Relaxed structures from a DFT study of the Ga vacancy at the threading edge (a-type) dislocation in GaN (P63mc)

They can include metastable forms and reference structures, such as a clean host or a free molecule. Learned potentials proposed many of the starting structures, and made any amorphous part.

The defect in the perfect supercell (Ga335N336, charge +1), relaxed in r2SCAN:
671
Lattice="17.5099 -19.2996 0 20.6935 19.2996 0 0 0 10.3674" pbc="T T T"
Ga 15.94 -14.808 0.008
Ga 19.079 -14.808 0.008
Ga 22.281 -14.708 -0.001
Ga 17.509 -11.981 0.002
Ga 4.747 -0.902 0.002
Ga 33.457 -0.901 0.002
Ga 1.513 -0.847 0.008
Ga 36.69 -0.847 0.007
Ga 3.082 1.87 0.008
Ga 35.121 1.871 0.007
Ga 33.432 4.593 -0.001
Ga 20.694 15.63 -0.001
N 15.962 -14.775 1.948
N 19.057 -14.776 1.948
N 11.152 -11.954 1.949
N 14.348 -11.981 1.949
N 20.671 -11.983 1.949
N 23.866 -11.956 1.949
N 9.554 -9.192 1.948
N 12.744 -9.206 1.948
N 15.921 -9.206 1.949
N 19.097 -9.206 1.949
N 22.274 -9.208 1.948
N 25.464 -9.195 1.948
N 7.956 -6.429 1.948
N 11.144 -6.439 1.948
N 14.327 -6.442 1.948
N 17.509 -6.443 1.948
N 20.69 -6.443 1.947
N 23.873 -6.441 1.947
N 27.061 -6.433 1.947
N 30.248 -6.427 1.947
N 6.358 -3.666 1.949
N 9.546 -3.676 1.948
N 12.731 -3.68 1.947
N 15.916 -3.682 1.947
N 19.1 -3.682 1.947
N 22.285 -3.681 1.947
N 25.47 -3.679 1.947
N 28.659 -3.673 1.948
N 31.847 -3.664 1.949
N 7.945 -0.917 1.949
N 11.134 -0.92 1.948
N 14.322 -0.922 1.947
N 17.508 -0.922 1.946
N 20.694 -0.922 1.946
N 23.881 -0.921 1.947
N 27.069 -0.919 1.947
N 30.259 -0.915 1.949
N 1.553 -0.845 1.948
N 36.652 -0.844 1.948
N 3.1 1.835 1.948
N 6.326 1.835 1.949
N 9.531 1.836 1.948
N 12.724 1.836 1.947
N 15.914 1.836 1.946
N 19.101 1.836 1.946
N 22.289 1.837 1.946
N 25.478 1.837 1.947
N 28.672 1.837 1.948
N 31.877 1.837 1.949
N 35.104 1.836 1.948
N 7.946 4.59 1.949
N 11.135 4.594 1.947
N 14.322 4.595 1.947
N 17.509 4.596 1.946
N 20.695 4.596 1.946
N 23.881 4.596 1.947
N 27.068 4.595 1.947
N 30.256 4.592 1.949
N 9.545 7.35 1.948
N 12.732 7.355 1.947
N 15.917 7.356 1.947
N 19.102 7.356 1.947
N 22.287 7.356 1.947
N 25.472 7.355 1.947
N 28.657 7.353 1.948
N 11.142 10.111 1.947
N 14.329 10.118 1.947
N 17.511 10.118 1.947
N 20.694 10.117 1.947
N 23.877 10.117 1.948
N 27.06 10.117 1.948
N 15.926 12.885 1.948
N 19.104 12.881 1.948
N 22.284 12.881 1.949
N 25.462 12.884 1.948
N 17.529 15.661 1.948
N 23.859 15.661 1.949
N 22.266 -14.716 1.951
N 17.509 -11.971 1.951
N 4.755 -0.908 1.951
N 33.448 -0.906 1.951
N 33.446 4.585 1.951
N 20.694 15.646 1.951
Ga 17.509 -15.762 2.616
Ga 14.335 -15.628 2.597
Ga 20.684 -15.629 2.597
Ga 12.74 -12.872 2.59
Ga 15.936 -12.905 2.588
Ga 19.082 -12.905 2.588
Ga 22.279 -12.873 2.59
Ga 11.144 -10.112 2.587
Ga 14.334 -10.129 2.586
Ga 17.509 -10.124 2.589
Ga 20.684 -10.13 2.586
Ga 23.874 -10.114 2.587
Ga 27.06 -10.109 2.585
Ga 9.549 -7.352 2.586
Ga 12.736 -7.361 2.585
Ga 15.918 -7.361 2.586
Ga 19.1 -7.362 2.586
Ga 22.281 -7.362 2.585
Ga 25.469 -7.354 2.585
Ga 28.655 -7.35 2.585
Ga 4.763 -4.577 2.586
Ga 7.953 -4.591 2.587
Ga 11.14 -4.598 2.585
Ga 14.325 -4.6 2.585
Ga 17.509 -4.601 2.585
Ga 20.693 -4.601 2.585
Ga 23.877 -4.6 2.585
Ga 27.064 -4.595 2.585
Ga 30.251 -4.589 2.586
Ga 3.16 -1.802 2.588
Ga 6.355 -1.831 2.59
Ga 9.543 -1.837 2.586
Ga 12.73 -1.84 2.585
Ga 15.916 -1.841 2.585
Ga 19.101 -1.841 2.584
Ga 22.287 -1.841 2.584
Ga 25.473 -1.839 2.585
Ga 28.661 -1.835 2.586
Ga 31.849 -1.83 2.589
Ga 35.044 -1.801 2.588
Ga 4.732 0.922 2.588
Ga 7.938 0.92 2.586
Ga 11.132 0.919 2.585
Ga 14.321 0.918 2.584
Ga 17.508 0.917 2.584
Ga 20.695 0.917 2.584
Ga 23.882 0.918 2.584
Ga 27.071 0.919 2.585
Ga 30.266 0.921 2.585
Ga 33.471 0.923 2.588
Ga 1.471 0.989 2.616
Ga 36.733 0.99 2.615
Ga 6.359 3.674 2.59
Ga 9.545 3.675 2.586
Ga 12.731 3.675 2.585
Ga 15.916 3.675 2.584
Ga 19.101 3.675 2.584
Ga 22.287 3.675 2.584
Ga 25.472 3.676 2.585
Ga 28.658 3.676 2.586
Ga 31.844 3.675 2.59
Ga 7.955 6.431 2.587
Ga 11.141 6.434 2.585
Ga 14.325 6.434 2.585
Ga 17.51 6.434 2.584
Ga 20.694 6.434 2.585
Ga 23.878 6.434 2.585
Ga 27.063 6.434 2.586
Ga 30.247 6.433 2.587
Ga 12.736 9.194 2.585
Ga 15.919 9.194 2.585
Ga 19.102 9.193 2.585
Ga 22.285 9.193 2.585
Ga 25.469 9.194 2.586
Ga 28.652 9.193 2.586
Ga 14.332 11.957 2.585
Ga 17.512 11.954 2.586
Ga 20.694 11.953 2.587
Ga 23.875 11.954 2.587
Ga 27.055 11.956 2.586
Ga 15.931 14.723 2.586
Ga 19.104 14.714 2.59
Ga 22.283 14.714 2.59
Ga 20.694 17.473 2.597
N 14.33 -15.625 4.545
N 20.689 -15.626 4.545
N 12.738 -12.87 4.542
N 15.92 -12.884 4.54
N 19.098 -12.884 4.54
N 22.281 -12.871 4.542
N 11.143 -10.112 4.54
N 14.329 -10.122 4.54
N 17.509 -10.124 4.542
N 20.689 -10.123 4.54
N 23.875 -10.113 4.54
N 27.06 -10.109 4.539
N 9.548 -7.352 4.54
N 12.734 -7.359 4.54
N 15.917 -7.362 4.54
N 19.1 -7.362 4.54
N 22.283 -7.361 4.539
N 25.47 -7.354 4.539
N 28.656 -7.349 4.539
N 4.766 -4.585 4.54
N 7.952 -4.591 4.54
N 11.138 -4.597 4.539
N 14.324 -4.601 4.539
N 17.508 -4.602 4.539
N 20.693 -4.601 4.539
N 23.878 -4.599 4.539
N 27.065 -4.594 4.539
N 30.252 -4.589 4.54
N 3.17 -1.826 4.54
N 6.355 -1.832 4.542
N 9.542 -1.837 4.54
N 12.729 -1.84 4.539
N 15.915 -1.842 4.538
N 19.101 -1.842 4.538
N 22.287 -1.841 4.538
N 25.474 -1.839 4.539
N 28.661 -1.835 4.54
N 31.849 -1.83 4.542
N 35.033 -1.825 4.539
N 4.759 0.925 4.54
N 7.945 0.921 4.54
N 11.133 0.919 4.539
N 14.321 0.918 4.538
N 17.508 0.917 4.538
N 20.695 0.917 4.538
N 23.882 0.918 4.538
N 27.069 0.92 4.539
N 30.258 0.922 4.54
N 33.445 0.926 4.539
N 6.361 3.674 4.542
N 9.546 3.675 4.54
N 12.731 3.676 4.539
N 15.916 3.676 4.538
N 19.102 3.676 4.538
N 22.287 3.676 4.538
N 25.472 3.676 4.539
N 28.658 3.676 4.54
N 31.841 3.676 4.542
N 7.956 6.431 4.54
N 11.141 6.434 4.539
N 14.325 6.434 4.538
N 17.51 6.434 4.538
N 20.694 6.434 4.538
N 23.879 6.434 4.538
N 27.063 6.434 4.539
N 30.247 6.433 4.54
N 12.736 9.194 4.539
N 15.919 9.194 4.539
N 19.102 9.194 4.539
N 22.286 9.194 4.539
N 25.469 9.193 4.539
N 28.652 9.193 4.539
N 14.332 11.954 4.539
N 17.512 11.953 4.54
N 20.694 11.953 4.54
N 23.876 11.953 4.54
N 27.056 11.954 4.54
N 15.928 14.716 4.54
N 19.103 14.711 4.542
N 22.284 14.711 4.542
N 20.694 17.467 4.545
N 17.509 -15.625 4.556
N 1.59 0.92 4.556
N 36.613 0.921 4.556
Ga 17.51 -17.461 5.154
Ga 15.918 -14.709 5.185
Ga 19.101 -14.709 5.185
Ga 22.287 -14.704 5.181
Ga 14.33 -11.955 5.181
Ga 17.509 -11.957 5.18
Ga 20.689 -11.956 5.181
Ga 11.142 -11.947 5.179
Ga 23.876 -11.949 5.179
Ga 9.55 -9.19 5.178
Ga 12.737 -9.196 5.178
Ga 15.918 -9.197 5.179
Ga 19.1 -9.197 5.179
Ga 22.282 -9.197 5.178
Ga 25.468 -9.191 5.178
Ga 7.957 -6.431 5.178
Ga 11.142 -6.436 5.178
Ga 14.326 -6.438 5.178
Ga 17.509 -6.438 5.178
Ga 20.692 -6.438 5.177
Ga 23.876 -6.437 5.177
Ga 27.062 -6.433 5.177
Ga 30.247 -6.43 5.177
Ga 6.363 -3.672 5.179
Ga 9.548 -3.676 5.178
Ga 12.732 -3.679 5.177
Ga 15.917 -3.679 5.177
Ga 19.101 -3.68 5.177
Ga 22.285 -3.679 5.177
Ga 25.47 -3.678 5.177
Ga 28.656 -3.674 5.178
Ga 31.841 -3.671 5.179
Ga 1.588 -0.916 5.185
Ga 4.768 -0.915 5.18
Ga 7.953 -0.918 5.179
Ga 11.138 -0.92 5.178
Ga 14.323 -0.921 5.177
Ga 17.509 -0.921 5.176
Ga 20.694 -0.921 5.176
Ga 23.879 -0.921 5.176
Ga 27.065 -0.919 5.177
Ga 30.25 -0.917 5.179
Ga 33.436 -0.914 5.18
Ga 36.615 -0.916 5.185
Ga 3.179 1.84 5.185
Ga 6.358 1.838 5.181
Ga 9.544 1.837 5.178
Ga 12.73 1.837 5.177
Ga 15.916 1.837 5.176
Ga 19.101 1.836 5.176
Ga 22.287 1.837 5.176
Ga 25.473 1.837 5.177
Ga 28.659 1.838 5.178
Ga 31.845 1.839 5.18
Ga 35.024 1.841 5.185
Ga 7.958 4.595 5.179
Ga 11.141 4.595 5.177
Ga 14.325 4.595 5.176
Ga 17.509 4.595 5.176
Ga 20.694 4.595 5.176
Ga 23.878 4.595 5.176
Ga 27.062 4.595 5.177
Ga 30.245 4.596 5.179
Ga 33.426 4.597 5.18
Ga 9.55 7.353 5.178
Ga 12.735 7.354 5.177
Ga 15.918 7.353 5.176
Ga 19.102 7.353 5.176
Ga 22.286 7.353 5.177
Ga 25.469 7.353 5.177
Ga 28.652 7.354 5.178
Ga 11.144 10.111 5.177
Ga 14.328 10.114 5.177
Ga 17.51 10.112 5.177
Ga 20.694 10.111 5.177
Ga 23.877 10.112 5.178
Ga 27.059 10.113 5.178
Ga 15.921 12.873 5.178
Ga 19.102 12.868 5.179
Ga 22.285 12.868 5.179
Ga 25.466 12.873 5.178
Ga 17.514 15.632 5.18
Ga 20.694 15.623 5.18
Ga 23.873 15.632 5.181
N 17.51 -17.461 7.058
N 15.929 -14.723 7.143
N 19.09 -14.724 7.143
N 22.278 -14.709 7.133
N 11.148 -11.951 7.133
N 14.338 -11.964 7.138
N 17.509 -11.963 7.135
N 20.68 -11.965 7.138
N 23.871 -11.953 7.133
N 9.553 -9.191 7.132
N 12.741 -9.2 7.133
N 15.92 -9.201 7.133
N 19.098 -9.202 7.133
N 22.277 -9.202 7.133
N 25.466 -9.193 7.131
N 7.957 -6.43 7.132
N 11.144 -6.437 7.132
N 14.327 -6.44 7.132
N 17.509 -6.441 7.132
N 20.691 -6.441 7.131
N 23.874 -6.439 7.131
N 27.061 -6.433 7.131
N 30.247 -6.428 7.132
N 6.36 -3.669 7.133
N 9.547 -3.676 7.132
N 12.732 -3.679 7.131
N 15.916 -3.681 7.131
N 19.1 -3.681 7.131
N 22.285 -3.68 7.131
N 25.47 -3.678 7.131
N 28.657 -3.674 7.132
N 31.844 -3.668 7.133
N 1.581 -0.899 7.143
N 4.763 -0.912 7.135
N 7.949 -0.917 7.133
N 11.136 -0.92 7.132
N 14.322 -0.922 7.131
N 17.508 -0.922 7.13
N 20.694 -0.922 7.13
N 23.88 -0.921 7.13
N 27.067 -0.919 7.131
N 30.255 -0.916 7.133
N 33.441 -0.911 7.135
N 36.622 -0.899 7.142
N 3.162 1.837 7.143
N 6.346 1.835 7.138
N 9.537 1.836 7.133
N 12.727 1.836 7.131
N 15.914 1.836 7.13
N 19.101 1.836 7.13
N 22.288 1.837 7.13
N 25.476 1.837 7.131
N 28.666 1.837 7.133
N 31.857 1.836 7.137
N 35.042 1.838 7.142
N 7.951 4.592 7.133
N 11.137 4.594 7.131
N 14.323 4.595 7.13
N 17.509 4.596 7.13
N 20.694 4.595 7.13
N 23.88 4.595 7.13
N 27.066 4.595 7.131
N 30.252 4.594 7.133
N 33.435 4.592 7.133
N 9.547 7.351 7.132
N 12.733 7.354 7.131
N 15.917 7.355 7.13
N 19.102 7.355 7.13
N 22.287 7.355 7.131
N 25.471 7.355 7.131
N 28.656 7.353 7.132
N 11.142 10.111 7.131
N 14.328 10.116 7.131
N 17.511 10.116 7.131
N 20.694 10.115 7.131
N 23.877 10.115 7.131
N 27.06 10.115 7.132
N 15.923 12.88 7.133
N 19.103 12.876 7.132
N 22.285 12.875 7.133
N 25.465 12.879 7.133
N 17.518 15.644 7.137
N 20.694 15.633 7.133
N 23.869 15.644 7.138
Ga 17.51 -15.677 7.728
Ga 1.545 0.946 7.728
Ga 36.658 0.947 7.727
Ga 14.325 -15.623 7.768
Ga 20.694 -15.623 7.768
Ga 12.736 -12.868 7.771
Ga 15.926 -12.886 7.776
Ga 19.093 -12.886 7.776
Ga 22.283 -12.869 7.771
Ga 11.143 -10.111 7.77
Ga 14.331 -10.121 7.772
Ga 17.509 -10.12 7.771
Ga 20.688 -10.122 7.772
Ga 23.875 -10.112 7.77
Ga 27.061 -10.109 7.769
Ga 9.549 -7.352 7.77
Ga 12.736 -7.358 7.77
Ga 15.918 -7.359 7.77
Ga 19.1 -7.359 7.77
Ga 22.282 -7.359 7.77
Ga 25.469 -7.354 7.769
Ga 28.655 -7.35 7.769
Ga 4.768 -4.584 7.772
Ga 7.955 -4.592 7.77
Ga 11.141 -4.597 7.77
Ga 14.325 -4.599 7.769
Ga 17.509 -4.6 7.769
Ga 20.693 -4.6 7.769
Ga 23.877 -4.599 7.769
Ga 27.063 -4.595 7.769
Ga 30.249 -4.591 7.77
Ga 3.171 -1.821 7.776
Ga 6.358 -1.833 7.771
Ga 9.545 -1.838 7.77
Ga 12.731 -1.84 7.769
Ga 15.916 -1.841 7.769
Ga 19.101 -1.841 7.768
Ga 22.286 -1.841 7.768
Ga 25.472 -1.839 7.769
Ga 28.658 -1.836 7.77
Ga 31.845 -1.832 7.771
Ga 35.032 -1.82 7.775
Ga 4.754 0.921 7.776
Ga 7.946 0.919 7.772
Ga 11.135 0.918 7.77
Ga 14.322 0.918 7.769
Ga 17.508 0.917 7.768
Ga 20.694 0.917 7.768
Ga 23.881 0.918 7.769
Ga 27.068 0.919 7.77
Ga 30.257 0.92 7.772
Ga 33.449 0.922 7.775
Ga 6.364 3.675 7.771
Ga 9.547 3.675 7.77
Ga 12.732 3.675 7.769
Ga 15.917 3.675 7.768
Ga 19.101 3.675 7.768
Ga 22.286 3.675 7.768
Ga 25.471 3.675 7.769
Ga 28.656 3.676 7.77
Ga 31.839 3.676 7.771
Ga 7.957 6.432 7.771
Ga 11.142 6.434 7.769
Ga 14.326 6.434 7.769
Ga 17.51 6.434 7.768
Ga 20.694 6.434 7.769
Ga 23.878 6.434 7.769
Ga 27.062 6.434 7.769
Ga 30.245 6.434 7.771
Ga 12.736 9.193 7.769
Ga 15.919 9.193 7.769
Ga 19.102 9.192 7.769
Ga 22.285 9.192 7.769
Ga 25.469 9.193 7.769
Ga 28.652 9.193 7.77
Ga 14.33 11.954 7.77
Ga 17.511 11.952 7.77
Ga 20.694 11.951 7.771
Ga 23.876 11.951 7.77
Ga 27.057 11.953 7.77
Ga 15.926 14.716 7.772
Ga 19.103 14.709 7.771
Ga 22.284 14.709 7.771
Ga 20.694 17.462 7.768
N 17.509 -15.981 9.7
N 14.334 -15.627 9.719
N 20.685 -15.628 9.72
N 15.952 -12.961 9.734
N 19.066 -12.962 9.734
N 12.743 -12.877 9.725
N 22.275 -12.879 9.725
N 11.146 -10.115 9.724
N 14.339 -10.147 9.727
N 17.509 -10.146 9.726
N 20.678 -10.148 9.727
N 23.872 -10.117 9.724
N 27.059 -10.11 9.723
N 9.547 -7.351 9.724
N 12.737 -7.367 9.725
N 15.918 -7.37 9.724
N 19.099 -7.371 9.724
N 22.28 -7.369 9.724
N 25.469 -7.355 9.723
N 28.658 -7.348 9.723
N 4.75 -4.563 9.727
N 7.946 -4.586 9.725
N 11.137 -4.599 9.724
N 14.323 -4.603 9.723
N 17.508 -4.605 9.723
N 20.692 -4.604 9.723
N 23.878 -4.602 9.723
N 27.067 -4.593 9.723
N 30.258 -4.584 9.724
N 3.119 -1.76 9.734
N 6.336 -1.821 9.726
N 9.534 -1.835 9.725
N 12.726 -1.84 9.723
N 15.914 -1.843 9.723
N 19.101 -1.843 9.722
N 22.288 -1.842 9.722
N 25.477 -1.839 9.723
N 28.669 -1.832 9.724
N 31.868 -1.819 9.726
N 35.085 -1.759 9.733
N 4.676 0.936 9.734
N 7.918 0.924 9.727
N 11.124 0.919 9.724
N 14.318 0.917 9.723
N 17.507 0.917 9.722
N 20.695 0.917 9.722
N 23.885 0.918 9.723
N 27.079 0.92 9.724
N 30.285 0.925 9.727
N 33.527 0.938 9.733
N 1.281 1.099 9.7
N 36.921 1.099 9.699
N 6.352 3.673 9.725
N 9.541 3.675 9.724
N 12.729 3.675 9.723
N 15.915 3.676 9.722
N 19.102 3.676 9.722
N 22.288 3.676 9.722
N 25.475 3.676 9.723
N 28.662 3.675 9.723
N 31.851 3.674 9.725
N 7.952 6.429 9.725
N 11.14 6.433 9.723
N 14.325 6.435 9.722
N 17.51 6.435 9.722
N 20.694 6.435 9.722
N 23.879 6.435 9.723
N 27.064 6.434 9.723
N 30.25 6.431 9.725
N 12.737 9.196 9.723
N 15.92 9.196 9.723
N 19.102 9.196 9.723
N 22.286 9.196 9.723
N 25.469 9.195 9.723
N 28.652 9.194 9.724
N 14.337 11.962 9.724
N 17.514 11.958 9.723
N 20.694 11.958 9.724
N 23.874 11.957 9.724
N 27.051 11.961 9.725
N 15.944 14.738 9.727
N 19.107 14.721 9.724
N 22.28 14.72 9.725
N 20.694 17.472 9.719
N 17.509 -17.461 10.178
Ga 11.148 -11.95 10.363
Ga 14.346 -11.989 10.364
Ga 20.672 -11.99 10.364
Ga 23.871 -11.952 10.363
Ga 9.552 -9.19 10.362
Ga 12.743 -9.207 10.362
Ga 15.922 -9.207 10.364
Ga 19.096 -9.208 10.364
Ga 22.275 -9.209 10.362
Ga 25.466 -9.193 10.361
Ga 7.955 -6.428 10.362
Ga 11.144 -6.439 10.362
Ga 14.327 -6.442 10.362
Ga 17.509 -6.443 10.362
Ga 20.69 -6.443 10.361
Ga 23.873 -6.441 10.361
Ga 27.062 -6.433 10.361
Ga 30.249 -6.426 10.361
Ga 6.356 -3.664 10.364
Ga 9.545 -3.676 10.362
Ga 12.732 -3.68 10.361
Ga 15.916 -3.681 10.361
Ga 19.101 -3.681 10.361
Ga 22.285 -3.681 10.36
Ga 25.471 -3.679 10.361
Ga 28.659 -3.673 10.362
Ga 31.848 -3.663 10.363
Ga 7.943 -0.916 10.364
Ga 11.134 -0.92 10.362
Ga 14.322 -0.921 10.361
Ga 17.508 -0.922 10.36
Ga 20.694 -0.922 10.36
Ga 23.881 -0.921 10.36
Ga 27.069 -0.919 10.361
Ga 30.261 -0.915 10.363
Ga 6.32 1.84 10.364
Ga 9.53 1.837 10.362
Ga 12.725 1.837 10.361
Ga 15.914 1.836 10.36
Ga 19.101 1.836 10.36
Ga 22.289 1.836 10.36
Ga 25.478 1.837 10.36
Ga 28.673 1.838 10.362
Ga 31.883 1.842 10.364
Ga 7.952 4.592 10.363
Ga 11.138 4.594 10.361
Ga 14.324 4.595 10.36
Ga 17.509 4.595 10.36
Ga 20.694 4.595 10.36
Ga 23.88 4.595 10.36
Ga 27.065 4.595 10.361
Ga 30.25 4.593 10.363
Ga 9.548 7.352 10.361
Ga 12.734 7.355 10.36
Ga 15.918 7.355 10.36
Ga 19.102 7.354 10.36
Ga 22.286 7.354 10.36
Ga 25.47 7.354 10.361
Ga 28.654 7.354 10.361
Ga 11.143 10.112 10.361
Ga 14.33 10.118 10.361
Ga 17.511 10.115 10.361
Ga 20.694 10.114 10.361
Ga 23.877 10.115 10.361
Ga 27.058 10.117 10.361
Ga 15.928 12.886 10.362
Ga 19.102 12.875 10.362
Ga 22.285 12.875 10.363
Ga 25.46 12.885 10.362
Ga 17.536 15.664 10.364
Ga 23.852 15.663 10.364
